Relaxed structures: Fd-3m La2Zr2O7(110) on P-4m2 Si3Ge(112) [diamond structure (110)]

1 cell of La2Zr2O7(110) on 2 of Si3Ge(112), with [1-10] along [11-1]; the film is strained by +1.7% and +1.5% in the plane and −1.0% along its normal. The learned potential PET-MAD placed the film on the substrate, for up to three pairs of terminations. DFT then relaxed up to 6 Å on each side of the interface, with the rest of the substrate held and the rest of the film rigid, and the same atoms of each slab alone.

The interface (24 Ge, 8 H, 20 La, 70 O, 72 Si and 20 Zr atoms), relaxed in r2SCAN+rVV10:
214
Lattice="0 7.7543 0 -10.9406 0 0 0 0 56" pbc="T T F"
H -10.412 3.796 6.547
H -4.942 3.796 6.547
H -7.316 5.804 6.531
H -1.846 5.804 6.531
H -7.36 1.839 6.562
H -1.89 1.839 6.562
H -10.456 7.722 6.574
H -4.986 7.722 6.574
Si -8.218 1.865 7.788
Si -2.747 1.865 7.788
Si -9.533 3.798 7.755
Si -4.063 3.798 7.755
Ge -8.224 5.775 7.772
Ge -2.754 5.775 7.772
Si -9.588 7.719 7.791
Si -4.117 7.719 7.791
Si -6.826 1.853 9.675
Si -1.355 1.853 9.675
Ge -10.935 3.818 9.684
Ge -5.465 3.818 9.684
Si -6.844 5.774 9.711
Si -1.374 5.774 9.711
Si -5.474 7.686 9.703
Si -0.004 7.686 9.703
Ge -8.206 1.874 11.627
Ge -2.736 1.874 11.627
Si -8.204 5.747 11.632
Si -2.733 5.747 11.632
Si -9.567 7.663 11.607
Si -4.096 7.663 11.607
Si -9.575 3.836 11.65
Si -4.104 3.836 11.65
Si -6.838 5.724 13.544
Si -1.368 5.724 13.544
Si -6.838 1.885 13.583
Si -1.368 1.885 13.583
Si -5.47 3.805 13.564
Si 0 3.805 13.564
Ge -5.47 7.682 13.564
Ge 0 7.682 13.564
Si -8.205 1.875 15.502
Si -2.735 1.875 15.502
Si -9.573 3.794 15.483
Si -4.103 3.794 15.483
Ge -8.205 5.752 15.502
Ge -2.735 5.752 15.502
Si -9.573 7.71 15.522
Si -4.103 7.71 15.522
Si -6.838 1.865 17.422
Si -1.368 1.865 17.422
Ge -5.47 3.823 17.441
Ge 0 3.823 17.441
Si -5.47 7.7 17.441
Si 0 7.7 17.441
Si -6.838 5.781 17.46
Si -1.368 5.781 17.46
Ge -8.205 1.893 19.379
Ge -2.735 1.893 19.379
Si -9.573 3.851 19.399
Si -4.103 3.851 19.399
Si -8.205 5.77 19.379
Si -2.735 5.77 19.379
Si -9.573 7.69 19.36
Si -4.103 7.69 19.36
Si -6.838 1.922 21.337
Si -1.368 1.922 21.337
Si -5.47 3.841 21.318
Si 0 3.841 21.318
Si -6.838 5.76 21.299
Si -1.368 5.76 21.299
Ge -5.47 7.718 21.318
Ge 0 7.718 21.318
Si -9.573 3.831 23.237
Si -4.103 3.831 23.237
Si -8.205 1.911 23.257
Si -2.735 1.911 23.257
Ge -8.205 5.789 23.257
Ge -2.735 5.789 23.257
Si -9.573 7.746 23.276
Si -4.103 7.746 23.276
Si -6.861 1.875 25.21
Si -1.39 1.909 25.176
Ge -10.922 3.84 25.204
Ge -5.47 3.819 25.225
Si -6.83 5.781 25.224
Si -1.349 5.817 25.192
Si -5.499 7.719 25.167
Si -0.008 7.751 25.194
Si -9.524 3.835 27.146
Si -8.216 5.779 27.109
Si -2.747 5.791 27.083
Si -9.598 7.646 27.107
Si -4.123 7.729 27.106
Ge -8.188 1.832 27.21
Ge -2.739 1.939 27.168
Si -4.152 3.918 27.252
Ge -6.042 0.155 28.581
Si -0.987 1.77 28.816
Si -1.184 5.602 28.826
Si -10.688 3.769 29.145
Si -5.708 4.18 29.083
Ge -10.665 7.525 29.222
Si -7.238 5.945 29.266
Si -7.003 2.14 29.421
O -2.153 5.394 30.23
O -1.873 1.703 30.286
La -3.346 7.519 30.45
Zr -3.026 3.427 30.53
O -4.808 4.611 30.521
O -4.34 1.956 30.996
O -5.046 7.271 32.127
La -0.259 5.453 32.208
La -0.205 1.426 32.258
O -2.288 3.579 32.293
O -1.873 7.369 32.273
Zr -5.8 1.549 32.411
Zr -5.856 5.314 32.397
O -9.738 7.31 32.422
O -6.581 3.424 32.487
O -10.199 3.459 32.592
O -7.229 1.105 33.806
O -4.483 5.052 33.816
O -7.238 5.75 33.762
O -4.474 1.795 33.908
La -8.614 3.439 34.126
Zr -8.663 7.322 34.144
Zr -3.06 3.439 34.247
La -3.013 7.319 34.226
O -1.762 1.86 34.511
O -9.925 1.17 34.579
O -1.798 5.043 34.557
O -9.93 5.716 34.586
La -5.853 1.505 36.084
Zr -0.383 1.505 36.085
O -10.447 3.441 36.088
O -7.206 3.442 36.085
O -4.01 3.451 36.085
La -5.854 5.383 36.085
Zr -0.385 5.383 36.084
O -7.693 7.308 36.086
O -4.502 7.323 36.085
O -1.262 7.323 36.084
O -1.754 1.848 37.648
O -1.758 5.041 37.649
O -9.95 5.725 37.645
O -9.956 1.16 37.651
La -8.589 3.445 37.972
Zr -3.118 3.445 37.973
Zr -8.59 7.321 37.973
La -3.118 7.322 37.971
O -7.23 1.166 38.296
O -4.479 1.847 38.298
O -4.487 5.036 38.297
O -7.222 5.73 38.3
Zr -5.855 1.506 39.859
La -0.384 1.505 39.861
O -9.972 3.446 39.861
O -6.732 3.446 39.859
O -2.223 3.431 39.862
Zr -5.854 5.382 39.861
La -0.383 5.383 39.86
O -9.48 7.328 39.861
O -4.976 7.318 39.864
O -1.736 7.319 39.861
O -7.229 1.164 41.425
O -4.479 1.847 41.421
O -4.486 5.037 41.427
O -7.224 5.726 41.423
La -8.589 3.445 41.747
Zr -3.12 3.444 41.749
Zr -8.588 7.322 41.749
La -3.119 7.322 41.748
O -9.957 1.159 42.072
O -1.752 1.853 42.076
O -1.76 5.043 42.072
O -9.949 5.724 42.074
La -5.853 1.505 43.636
Zr -0.383 1.505 43.637
O -10.447 3.441 43.64
O -7.206 3.442 43.636
O -4.01 3.451 43.637
La -5.854 5.383 43.636
Zr -0.385 5.383 43.635
O -7.693 7.308 43.638
O -4.502 7.323 43.636
O -1.262 7.323 43.635
O -9.952 1.152 45.163
O -1.774 1.826 45.181
O -1.773 5.065 45.181
O -9.953 5.736 45.157
Zr -3.022 3.447 45.42
La -3.013 7.323 45.431
La -8.581 3.445 45.699
Zr -8.685 7.318 45.678
O -4.438 1.827 45.772
O -4.437 5.065 45.777
O -7.246 1.119 46.02
O -7.251 5.768 46.035
Zr -5.665 1.594 47.296
O -10.142 3.443 47.317
O -6.545 3.443 47.313
O -2.247 3.44 47.327
Zr -5.663 5.291 47.303
O -9.822 7.319 47.42
O -1.959 7.322 47.443
La -0.4 1.488 47.47
La -0.398 5.402 47.473
O -5.028 7.322 47.514
O -4.492 1.917 48.921
O -4.491 4.964 48.925
Zr -2.945 3.446 49.146
La -3.29 7.341 49.221
O -1.836 1.729 49.455
O -1.825 5.146 49.456

The strained slab of Fd-3m La2Zr2O7(110) alone (20 La, 70 O and 20 Zr atoms), relaxed in r2SCAN+rVV10:
110
Lattice="0 7.7543 0 -10.9406 0 0 0 0 33.6" pbc="T T F"
O -1.873 1.688 7.227
O -1.795 5.096 7.21
La -3.272 7.462 7.445
Zr -2.935 3.466 7.521
O -4.509 1.883 7.74
O -4.492 4.921 7.755
O -5.036 7.319 9.149
La -0.375 1.473 9.236
La -0.396 5.391 9.192
O -1.926 7.322 9.23
O -10.123 3.437 9.32
O -2.245 3.435 9.342
O -9.812 7.313 9.256
Zr -5.687 1.594 9.374
O -6.561 3.441 9.363
Zr -5.663 5.292 9.36
O -7.25 5.759 10.648
O -7.252 1.115 10.66
O -4.437 1.816 10.884
O -4.433 5.067 10.885
La -8.585 3.452 10.984
Zr -8.678 7.308 10.999
Zr -3.029 3.438 11.245
La -3.026 7.308 11.222
O -9.955 1.157 11.494
O -1.769 1.827 11.485
O -1.77 5.051 11.485
O -9.948 5.712 11.502
La -5.857 1.499 13.033
Zr -0.387 1.499 13.034
O -10.45 3.435 13.037
O -7.21 3.436 13.034
O -4.014 3.445 13.034
La -5.858 5.377 13.034
Zr -0.389 5.377 13.032
O -7.697 7.302 13.035
O -4.505 7.317 13.034
O -1.266 7.317 13.033
O -9.96 1.154 14.6
O -1.757 1.842 14.596
O -1.762 5.035 14.598
O -9.953 5.719 14.594
La -8.593 3.439 14.921
Zr -3.121 3.439 14.922
Zr -8.594 7.315 14.922
La -3.122 7.316 14.92
O -7.234 1.16 15.245
O -4.483 1.841 15.246
O -4.49 5.03 15.245
O -7.226 5.724 15.249
Zr -5.859 1.5 16.808
La -0.388 1.499 16.81
O -9.975 3.44 16.809
O -6.736 3.44 16.808
O -2.227 3.425 16.811
Zr -5.857 5.376 16.81
La -0.387 5.377 16.809
O -9.484 7.322 16.81
O -4.98 7.312 16.813
O -1.74 7.313 16.809
O -7.232 1.158 18.374
O -4.483 1.841 18.37
O -4.49 5.031 18.376
O -7.227 5.72 18.372
La -8.592 3.439 18.696
Zr -3.123 3.438 18.698
Zr -8.592 7.316 18.698
La -3.123 7.316 18.697
O -9.961 1.153 19.021
O -1.756 1.847 19.025
O -1.764 5.037 19.021
O -9.953 5.718 19.023
La -5.857 1.499 20.585
Zr -0.387 1.499 20.586
O -10.45 3.435 20.589
O -7.21 3.436 20.585
O -4.014 3.445 20.586
La -5.858 5.377 20.585
Zr -0.389 5.377 20.584
O -7.697 7.302 20.587
O -4.505 7.317 20.585
O -1.266 7.317 20.584
O -9.956 1.146 22.112
O -1.778 1.82 22.13
O -1.777 5.059 22.13
O -9.957 5.729 22.106
Zr -3.026 3.441 22.369
La -3.016 7.317 22.38
La -8.584 3.439 22.648
Zr -8.689 7.312 22.627
O -4.441 1.821 22.721
O -4.441 5.059 22.726
O -7.25 1.113 22.969
O -7.254 5.762 22.984
Zr -5.668 1.588 24.245
O -10.145 3.437 24.266
O -6.548 3.437 24.262
O -2.251 3.434 24.276
Zr -5.666 5.285 24.252
La -0.404 1.482 24.419
La -0.402 5.396 24.422
O -9.825 7.313 24.369
O -1.963 7.316 24.392
O -5.032 7.316 24.462
O -4.495 1.911 25.87
O -4.495 4.958 25.874
Zr -2.949 3.44 26.095
La -3.294 7.335 26.17
O -1.839 1.723 26.404
O -1.828 5.14 26.405
